Relaxed structures: HfNb3PdIn

In HfNb3PdIn, every Pd atom was replaced by Pt or Au. Each began in the structure of HfNb3PdIn, and the atoms and the lattice relaxed within its symmetry.

HfNb3PdIn (P1), relaxed in r2SCAN:
12
Lattice="-3.554 -0.0023 4.4076 3.5507 -0.0055 4.4049 1.7729 7.0436 -0.0069" pbc="T T T"
Pd -0.002 0.012 0.021
Hf -0.002 2.352 2.177
Nb 1.814 4.652 2.193
Pd -0.001 0.008 4.389
Nb -1.742 2.37 4.41
Nb 1.738 2.359 4.405
Nb -0.004 4.669 4.376
Hf 3.548 4.735 4.42
Nb -0.001 2.397 6.633
Nb 1.728 4.622 6.598
In 0.036 7.03 6.582
In 3.505 7.009 6.63

HfNb3PdIn (P1), relaxed in HSE06:
12
Lattice="-3.5628 -0.006 4.3928 3.5471 -0.0096 4.3802 1.7738 7.0545 -0.0156" pbc="T T T"
Pd -0.008 0.014 0.022
Hf -0.006 2.355 2.166
Nb 1.815 4.649 2.173
Pd -0.001 0.007 4.369
Nb -1.748 2.384 4.394
Nb 1.732 2.373 4.384
Nb -0.012 4.662 4.35
Hf 3.545 4.736 4.39
In 0.032 7.032 6.538
Nb -0.01 2.401 6.604
Nb 1.718 4.612 6.557
In 3.492 7.009 6.598

HfNb3PdIn (P1), relaxed in HSE12s:
12
Lattice="-3.5674 -0.0077 4.3877 3.5519 -0.0115 4.3753 1.776 7.0557 -0.0183" pbc="T T T"
Pd -0.009 0.013 0.025
Hf -0.006 2.352 2.162
Nb 1.817 4.651 2.168
Nb -0.012 4.659 4.342
Pd 0 0.004 4.362
Nb -1.748 2.384 4.389
Nb 1.733 2.372 4.379
Hf 3.55 4.737 4.382
Nb 1.719 4.608 6.546
In 0.036 7.031 6.525
Nb -0.01 2.401 6.598
In 3.492 7.008 6.591

HfNb3PtIn (P1), relaxed in PBEsol:
12
Lattice="-3.5598 -0.0005 4.4009 3.5611 -0.003 4.402 1.7777 6.8614 -0.0026" pbc="T T T"
Pt 0.016 0.018 0.021
Hf -0.002 2.288 2.179
Nb 1.82 4.541 2.196
Pt -0.017 0.01 4.384
Nb -1.745 2.285 4.405
Nb 1.746 2.264 4.402
Nb -0.003 4.577 4.376
Hf 3.562 4.636 4.417
Nb 0.003 2.337 6.625
Nb 1.737 4.508 6.591
In 3.518 6.83 6.614
In 0.04 6.852 6.592

HfNb3PtIn (P1), relaxed in HSE12s:
12
Lattice="-3.6126 -0.0096 4.4109 3.6017 -0.0136 4.4021 1.7996 6.9069 -0.0203" pbc="T T T"
Pt 0.012 0.012 0.024
Hf -0.004 2.296 2.178
Nb 1.843 4.561 2.176
Pt -0.019 0.004 4.387
Nb -1.771 2.302 4.416
Nb 1.761 2.28 4.408
Nb -0.013 4.59 4.362
Hf 3.602 4.661 4.404
Nb -0.007 2.348 6.639
Nb 1.744 4.511 6.575
In 0.04 6.88 6.573
In 3.543 6.859 6.614

HfNb3AuIn (P1), relaxed in PBEsol:
12
Lattice="-3.5752 0.0048 4.4286 3.5736 -0.002 4.4273 1.7806 6.9714 0.0018" pbc="T T T"
Au 0.011 0.025 0.029
Hf -0.004 2.343 2.192
Nb 1.832 4.611 2.218
Au -0.012 0.006 4.4
Nb 1.744 2.344 4.429
Nb -1.747 2.36 4.433
Nb -0.015 4.626 4.402
Hf 3.576 4.659 4.451
Nb 1.73 4.58 6.632
In 0.038 6.969 6.635
Nb 0.002 2.383 6.669
In 3.52 6.938 6.656

HfNb3AuIn (P1), relaxed in HSE06:
12
Lattice="-3.6264 -0.0005 4.4509 3.6027 -0.005 4.4317 1.8029 7.0392 -0.0092" pbc="T T T"
Au 0.012 0.024 0.032
Hf -0.01 2.371 2.197
Nb 1.849 4.652 2.213
Au -0.023 0.005 4.411
Nb 1.753 2.368 4.437
Nb -0.026 4.656 4.407
Nb -1.778 2.381 4.451
Hf 3.608 4.691 4.45
Nb 1.733 4.611 6.64
In 0.032 7.029 6.646
Nb -0.013 2.416 6.691
In 3.538 6.999 6.665

HfNb3AuIn (P1), relaxed in HSE12s:
12
Lattice="-3.635 -0.0013 4.441 3.61 -0.0065 4.4208 1.8062 7.0454 -0.0112" pbc="T T T"
Au 0.011 0.024 0.033
Hf -0.01 2.37 2.193
Nb 1.852 4.658 2.205
Au -0.024 0.003 4.4
Nb -1.782 2.383 4.441
Nb 1.756 2.369 4.427
Nb -0.027 4.657 4.395
Hf 3.615 4.694 4.437
Nb 1.735 4.614 6.622
In 0.032 7.033 6.627
In 3.542 7.004 6.648
Nb -0.014 2.416 6.676
